Relaxed surfaces of Mg3TeO6 (R-3)

Miller indices refer to the conventional cell with roughly a = 8.6 Å, c = 10.3 Å. A slab's termination, or an adsorbate's site, needn't be the most stable one. Unless it was free, the lattice is the bulk crystal's, which may come from another functional.

A (01-12) slab (18 Mg, 36 O and 6 Te atoms), relaxed in r2SCAN:
60
Lattice="6.0411 0 0 0 8.6004 0 0 0 26.1301" pbc="T T F"
O 5.949 3.133 7.252
O 3.322 7.542 7.306
Mg 4.282 2.211 7.595
O 5.218 5.754 7.726
Mg 5.363 7.632 7.812
O 2.439 1.606 7.851
Mg 3.248 5.676 8.206
Te 5.817 4.27 8.728
Te 2.756 0.002 8.788
O 4.65 0.615 8.808
O 3.926 3.784 8.758
O 0.953 7.959 8.819
O 1.575 4.89 8.899
Mg 2.323 2.986 9.674
O 3.182 7.017 9.832
O 0.298 2.842 9.954
Mg 0.104 0.832 10.182
O 2.298 0.973 10.387
O 5.535 5.227 10.423
Mg 1.229 6.386 10.45
O 6.026 7.706 11.395
O 3.138 3.29 11.499
Mg 4.251 6.47 11.46
Mg 5.432 3.534 11.709
O 5.189 1.497 11.987
O 2.288 5.896 12.083
Mg 3.101 1.311 12.224
O 3.903 8.01 12.874
O 4.523 4.916 13.023
Te 5.718 0 13.065
O 0.871 3.684 13.107
Te 2.697 4.3 13.065
O 1.491 0.59 13.256
Mg 2.294 7.29 13.906
O 3.106 2.705 14.047
O 0.205 7.103 14.143
Mg 6.004 5.066 14.421
O 2.256 5.311 14.631
O 5.409 0.895 14.735
Mg 1.143 2.13 14.67
Mg 4.165 2.214 15.68
O 5.9 3.374 15.707
O 3.096 7.627 15.743
Mg 5.29 7.768 15.948
O 5.096 5.758 16.176
O 2.212 1.583 16.298
Mg 3.071 5.615 16.456
O 3.819 3.71 17.231
O 4.441 0.641 17.311
O 0.744 7.986 17.322
Te 2.638 8.599 17.342
Te 5.619 4.331 17.403
O 1.468 4.817 17.373
Mg 2.146 2.924 17.924
Mg 0.031 0.968 18.318
O 2.955 6.994 18.279
O 0.176 2.846 18.404
Mg 1.112 6.389 18.535
O 2.072 1.058 18.824
O 5.486 5.467 18.878

A (21-34) slab (36 Mg, 72 O and 12 Te atoms), relaxed in r2SCAN:
120
Lattice="6.0411 0 0 0.1617 19.1795 0 0 0 24.7981" pbc="T T F"
O 2.794 1.663 6.773
O 0.48 7.995 7.225
O 4.104 9.333 7.237
Mg 4.517 2.511 7.34
O 5.469 11.476 7.29
Mg 0.57 5.915 7.392
O 1.351 18.63 7.369
O 2.433 6.194 7.482
O 6.064 3.898 7.551
Te 2.939 0.029 7.697
Te 5.9 9.706 7.687
Mg 3.393 11.248 7.686
O 3.459 13.222 7.719
O 6.032 15.334 7.671
Mg 2.593 8.109 7.77
O 3.553 17.403 7.782
O 4.723 0.651 8.007
O 1.709 10.116 7.99
Mg 5.688 13.506 8.022
Mg 1.472 16.494 8.051
Mg 4.682 16.124 8.855
Mg 0.228 0.159 9.077
O 3.993 3.541 9.061
Mg 3.195 5.55 9.117
O 5.365 5.862 9.111
O 1.147 12.882 9.309
O 2.639 15.39 9.351
O 2.401 0.495 9.465
Te 5.838 4.008 9.466
Te 2.968 13.515 9.533
O 0.321 17.341 9.542
O 3.312 7.645 9.639
O 5.714 9.557 9.552
O 3.357 11.578 9.749
O 0.353 2.203 9.781
Mg 2.425 2.516 9.854
O 1.62 4.465 9.901
O 4.779 14.003 9.865
Mg 5.421 7.607 10.113
Mg 1.417 10.899 10.089
O 4.193 16.989 10.981
O 5.322 0.062 11.081
Mg 4.366 10.475 11.063
Mg 0.245 13.653 11.106
O 0.978 7.2 11.215
Mg 3.404 18.945 11.211
O 2.391 9.655 11.335
O 5.552 4.101 11.363
O 2.454 13.715 11.395
Te 6.003 17.411 11.402
O 3.345 1.924 11.482
Te 2.789 7.802 11.48
O 6.133 11.527 11.486
Mg 2.595 15.843 11.56
Mg 5.516 1.955 11.716
O 3.253 5.962 11.658
O 4.614 8.362 11.814
O 0.474 15.602 11.761
O 1.786 17.869 11.832
Mg 1.322 5.139 11.914
Mg 4.315 4.761 12.884
O 1.023 1.537 12.984
O 4.012 11.21 12.967
O 5.325 13.477 13.037
O 2.383 3.937 13.141
Mg 0.121 7.944 13.082
Mg 3.203 13.236 13.238
Te 2.848 2.097 13.318
O 2.292 7.976 13.316
O 5.706 17.552 13.312
O 0.085 5.798 13.436
Te 5.837 11.668 13.396
O 3.344 15.364 13.403
O 3.246 0.244 13.463
O 4.658 2.7 13.584
Mg 2.395 10.134 13.587
O 0.315 9.838 13.717
Mg 5.553 15.426 13.692
Mg 1.432 18.604 13.735
O 1.606 12.09 13.817
Mg 0.215 2.293 14.685
Mg 4.381 18.18 14.71
O 4.017 5.435 14.897
Mg 3.212 7.383 14.944
O 1.019 15.076 14.933
O 5.284 7.697 15.017
O 2.441 17.501 15.049
O 5.964 0.343 15.246
O 2.325 2.255 15.159
Te 5.84 5.891 15.332
O 3.236 9.405 15.334
O 5.477 11.738 15.256
Te 2.831 15.564 15.265
O 3.159 13.689 15.447
O 4.651 16.197 15.489
O 0.272 4.038 15.687
Mg 2.442 4.349 15.681
O 1.644 6.358 15.737
Mg 5.409 9.741 15.721
Mg 1.116 12.955 15.943
Mg 4.326 12.585 16.747
O 0.914 9.248 16.791
Mg 6.151 15.573 16.776
O 4.09 18.963 16.808
Mg 3.044 1.79 17.028
O 2.246 11.676 17.016
Te 5.778 0.194 17.111
Te 2.698 9.871 17.101
O 5.808 13.745 17.127
O 2.34 15.857 17.079
Mg 2.405 17.831 17.112
O 5.614 6.002 17.247
O 3.203 3.706 17.316
Mg 5.067 3.985 17.406
O 4.447 10.449 17.429
Mg 1.12 7.388 17.458
O 0.33 17.603 17.508
O 1.533 0.566 17.561
O 5.157 1.904 17.573
O 2.843 8.236 18.025

A (14-50) slab (42 Mg, 84 O and 14 Te atoms), relaxed in r2SCAN:
140
Lattice="10.3224 0 0 3.4408 13.1373 0 0 0 27.8597" pbc="T T F"
O 6.042 2.238 7.496
Mg 7.854 2.182 7.614
O 1.033 1.994 7.731
Mg 2.231 3.541 7.706
O 3.996 3.986 7.799
O 8.998 3.711 7.942
O 8.968 1.247 8.922
Te 5.051 2.922 8.93
O 3.857 1.422 8.968
Mg 2.054 0.683 9.097
Te 10.246 2.771 9.104
O 1.122 4.237 9.156
O 6.14 4.519 9.248
O 6.172 10.543 9.166
Mg 7.987 10.646 9.156
O 4.174 12.283 9.279
Mg 12.619 12.411 9.3
Mg 8.003 4.735 9.428
O 11.584 10.662 9.382
O 9.171 12.14 9.42
O 6.133 1.939 10.289
O 1.061 1.928 10.368
O 9.119 9.69 10.434
O 9.057 3.38 10.5
Mg 4.823 5.517 10.489
Mg 4.677 0.401 10.633
O 4.146 3.553 10.554
O 3.978 9.743 10.608
Te 5.135 11.217 10.575
Mg 12.458 9.204 10.67
Te 10.31 11.264 10.681
O 11.214 7.572 10.821
O 6.222 12.828 10.754
Mg 8.012 1.64 10.931
O 8.257 6.047 10.89
Mg 9.328 7.78 10.936
O 11.479 12.772 10.922
Mg 2.198 3.872 10.955
O 2.958 5.832 10.953
O 5.754 7.334 10.99
O 6.131 10.333 11.996
O 11.426 10.403 11.973
O 9.08 11.834 12.015
Mg 1.248 0.875 12.09
Mg 5.57 3.012 12.078
O 11.087 4.98 12.136
O 4.128 12.012 12.081
Mg 9.159 4.478 12.225
O 5.833 5.027 12.233
Te 1.818 6.596 12.218
Te 6.901 6.606 12.285
Mg 4.738 8.712 12.299
O 2.791 8.232 12.441
O 9.604 1.121 12.499
O 8.102 8.13 12.466
Mg 8.036 10.141 12.522
O 4.625 1.191 12.566
O 7.511 2.707 12.596
O 2.234 2.704 12.685
Mg 12.514 12.22 12.652
O 8.139 5.772 13.496
O 5.713 7.239 13.637
O 10.966 7.321 13.574
Mg 11.577 9.312 13.646
O 2.76 5.71 13.675
Mg 5.574 11.466 13.725
Mg 9.019 12.855 13.819
O 7.565 0.234 13.893
O 2.253 0.371 13.859
Te 3.441 1.877 13.93
Te 8.602 1.877 13.93
O 4.628 3.383 14
O 9.639 3.519 13.966
Mg 1.304 4.036 14.041
Mg 4.748 5.424 14.135
Mg 9.068 7.579 14.214
O 4.61 9.652 14.223
O 7.562 11.181 14.185
O 9.679 9.57 14.286
O 12.506 11.119 14.364
O 4.647 1.049 15.175
Mg 8.131 4.671 15.208
O 9.693 1.046 15.264
O 2.257 2.563 15.293
Mg 2.286 6.75 15.338
O 7.6 2.633 15.361
O 7.531 8.658 15.419
O 12.543 8.76 15.394
Mg 5.584 8.179 15.56
Te 3.421 10.285 15.574
Te 8.505 10.295 15.641
O 4.49 11.864 15.627
Mg 11.486 12.413 15.635
O 9.558 11.911 15.724
Mg 1.312 0.742 15.781
Mg 5.634 2.879 15.769
O 6.194 4.879 15.779
O 11.565 5.057 15.845
O 9.219 6.488 15.887
O 4.191 6.558 15.864
Mg 9.192 2.114 16.928
O 9.166 4.119 16.938
Mg 11.317 9.111 16.924
O 4.569 9.556 16.87
O 7.364 11.059 16.906
Mg 8.125 13.019 16.905
O 9.431 9.319 17.039
O 12.387 10.844 16.97
O 4.1 4.063 17.105
Mg 2.204 3.352 17.226
Te 10.335 5.627 17.179
Mg 8.187 7.687 17.189
O 2.736 0.2 17.306
Te 5.187 5.673 17.285
O 6.344 7.148 17.252
O 8.147 0.373 17.36
O 11.525 7.201 17.426
Mg 5.499 11.374 17.371
O 5.821 1.826 17.491
O 0.749 1.814 17.57
O 11.474 4.751 18.44
Mg 12.641 12.156 18.432
O 9.061 6.229 18.477
Mg 8.026 4.48 18.559
O 6.148 4.608 18.581
O 4.182 12.372 18.612
Mg 2.335 6.245 18.703
O 4.15 6.348 18.694
O 9.201 12.654 18.704
Te 6.958 0.982 18.755
Mg 4.828 3.071 18.763
Te 1.83 0.832 18.929
O 3.025 2.332 18.891
O 8.237 2.506 18.938
O 8.206 0.043 19.918
O 5.849 1.76 20.129
O 6.326 12.905 20.061
Mg 4.651 0.212 20.154
Mg 9.35 1.571 20.246
O 0.839 1.515 20.364
